Relaxed crystal structures

TlPaOBr4 (C2/m), relaxed in rev-vdW-DF2:
{"group": "C2/m", "cell": {"a": 13.49, "b": 4.175, "c": 8.01, "beta": 107.45}, "sites": [["Tl", "2a", 0, 0, 0], ["Pa", "2d", 0, 0.5, 0.5], ["O", "2c", 0, 0, 0.5], ["Br", "4i", 0.3514, 0, 0.1747], ["Br", "4i", 0.3531, 0, 0.6778]]}

TlBrO3 (R3m), relaxed in rev-vdW-DF2:
{"group": "R3m", "cell": {"a": 6.132, "c": 8.145}, "sites": [["Tl", "3a", 0, 0, 0], ["Br", "3a", 0, 0, 0.4859], ["O", "9b", 0.1453, -0.1453, 0.4001]]}

TlSO3F (R-3m), relaxed in rev-vdW-DF2:
{"group": "R-3m", "cell": {"a": 5.972, "c": 22.909}, "sites": [["Tl", "6c", 0, 0, 0.3956], ["S", "6c", 0, 0, 0.2478], ["F", "6c", 0, 0, 0.1775], ["O", "18h", -0.1373, 0.1373, 0.2632]]}

TlPO2F2 (P21/m), relaxed in rev-vdW-DF2:
{"group": "P2_1/m", "cell": {"a": 4.757, "b": 6.108, "c": 7.67, "beta": 107.26}, "sites": [["Tl", "2e", 0.3845, 0.75, 0.1915], ["P", "2e", 0.937, 0.25, 0.2633], ["O", "4f", 0.8368, 0.0373, 0.1697], ["F", "2e", 0.2879, 0.25, 0.3321], ["F", "2e", 0.8905, 0.25, 0.459]]}

TlPO2F2 (P-1), relaxed in rev-vdW-DF2:
{"group": "P-1", "cell": {"a": 4.709, "b": 6.109, "c": 7.749, "alpha": 79.94, "beta": 72.41, "gamma": 89.91}, "sites": [["Tl", "2i", 0.0894, 0.3024, 0.2219], ["P", "2i", 0.4317, 0.1879, 0.7615], ["O", "2i", 0.3133, 0.3763, 0.8579], ["O", "2i", 0.3413, 0.9496, 0.8414], ["F", "2i", 0.213, 0.7849, 0.3007], ["F", "2i", 0.4013, 0.2433, 0.5601]]}

TlSO3F (P21/m), relaxed in rev-vdW-DF2:
{"group": "P2_1/m", "cell": {"a": 5.084, "b": 5.707, "c": 7.4, "beta": 108.96}, "sites": [["Tl", "2e", 0.4229, 0.75, 0.2399], ["S", "2e", 0.9706, 0.25, 0.2553], ["O", "4f", 0.8458, 0.0341, 0.1596], ["O", "2e", 0.2744, 0.25, 0.3311], ["F", "2e", 0.8843, 0.25, 0.4498]]}

TlSO3F (P-1), relaxed in rev-vdW-DF2:
{"group": "P-1", "cell": {"a": 5.245, "b": 5.522, "c": 7.815, "alpha": 71.14, "beta": 68.67, "gamma": 90.64}, "sites": [["Tl", "2i", 0.0983, 0.3676, 0.2371], ["S", "2i", 0.4457, 0.1384, 0.7553], ["O", "2i", 0.3395, 0.3335, 0.841], ["O", "2i", 0.3111, 0.873, 0.8693], ["O", "2i", 0.252, 0.8297, 0.3378], ["F", "2i", 0.3546, 0.2116, 0.5672]]}

TlSO3Cl (P21/m), relaxed in rev-vdW-DF2:
{"group": "P2_1/m", "cell": {"a": 5.606, "b": 5.708, "c": 7.713, "beta": 111.45}, "sites": [["Tl", "2e", 0.505, 0.75, 0.257], ["S", "2e", 0.9369, 0.25, 0.2087], ["O", "4f", 0.8186, 0.0342, 0.1136], ["O", "2e", 0.2155, 0.25, 0.294], ["Cl", "2e", 0.8215, 0.25, 0.4511]]}
